Relaxed crystal structures

RhBi2 (P-1), relaxed in r2SCAN+rVV10:
{"group": "P-1", "cell": {"a": 6.806, "b": 7.062, "c": 7.091, "alpha": 104.73, "beta": 100.05, "gamma": 105.85}, "sites": [["Rh", "2i", 0.0421, 0.0384, 0.2149], ["Rh", "2i", 0.0436, 0.5958, 0.2177], ["Bi", "2i", 0.2186, 0.4349, 0.5116], ["Bi", "2i", 0.2379, 0.951, 0.5328], ["Bi", "2i", 0.2476, 0.8105, 0.9895], ["Bi", "2i", 0.2614, 0.333, 0.0461]]}

RhBi2 (P21/c), relaxed in r2SCAN+rVV10:
{"group": "P2_1/c", "cell": {"a": 6.933, "b": 6.83, "c": 6.984, "beta": 117.4}, "sites": [["Rh", "4e", 0.2711, -0.0008, 0.2845], ["Bi", "4e", 0.3461, 0.3588, 0.171], ["Bi", "4e", 0.1474, 0.6409, 0.3708]]}

RhBi2 (I4/mmm), relaxed in r2SCAN+rVV10:
{"group": "I4/mmm", "cell": {"a": 3.34, "c": 12.964}, "sites": [["Rh", "2a", 0, 0, 0], ["Bi", "4e", 0, 0, 0.3715]]}

RhBi3 (Pnma), relaxed in rev-vdW-DF2:
{"group": "Pnma", "cell": {"a": 8.894, "b": 4.318, "c": 11.371}, "sites": [["Rh", "4c", 0.1021, 0.25, 0.5199], ["Bi", "4c", 0.304, 0.25, 0.885], ["Bi", "4c", 0.4016, 0.25, 0.5899], ["Bi", "4c", 0.4032, 0.25, 0.1791]]}

Rh2Bi (Pnma), relaxed in r2SCAN+rVV10:
{"group": "Pnma", "cell": {"a": 5.866, "b": 4.255, "c": 8.198}, "sites": [["Rh", "4c", 0.0533, 0.25, 0.2096], ["Rh", "4c", 0.1547, 0.25, 0.5707], ["Bi", "4c", 0.7042, 0.25, 0.6056]]}

RhBi2 (Pa-3), relaxed in r2SCAN+rVV10:
{"group": "Pa-3", "cell": {"a": 6.639}, "sites": [["Rh", "4a", 0, 0, 0], ["Bi", "8c", 0.3679, 0.3679, 0.3679]]}

PtBi2 (Pa-3), no spin, relaxed in r2SCAN+rVV10:
{"group": "Pa-3", "cell": {"a": 6.741}, "sites": [["Pt", "4a", 0, 0, 0], ["Bi", "8c", 0.3707, 0.3707, 0.3707]]}

RhBi2 (P31m), relaxed in r2SCAN+rVV10:
{"group": "P31m", "cell": {"a": 6.634, "c": 5.961}, "sites": [["Rh", "3c", 0.258, 0, 0.363], ["Bi", "1a", 0, 0, 0.0215], ["Bi", "2b", "1/3", "2/3", 0.1566], ["Bi", "3c", 0.617, 0, 0.621]]}

Rh3Bi2 (C2/m), relaxed in r2SCAN+rVV10:
{"group": "C2/m", "cell": {"a": 8.037, "b": 4.962, "c": 5.866, "beta": 120.12}, "sites": [["Rh", "2a", 0, 0, 0], ["Rh", "4f", 0.25, 0.25, 0.5], ["Bi", "4i", 0.3942, 0, 0.1815]]}

Rh3Bi2 (C2/m), no spin, relaxed in r2SCAN+rVV10:
{"group": "C2/m", "cell": {"a": 8.052, "b": 4.94, "c": 5.872, "beta": 120.21}, "sites": [["Rh", "2a", 0, 0, 0], ["Rh", "4f", 0.25, 0.25, 0.5], ["Bi", "4i", 0.3946, 0, 0.1813]]}
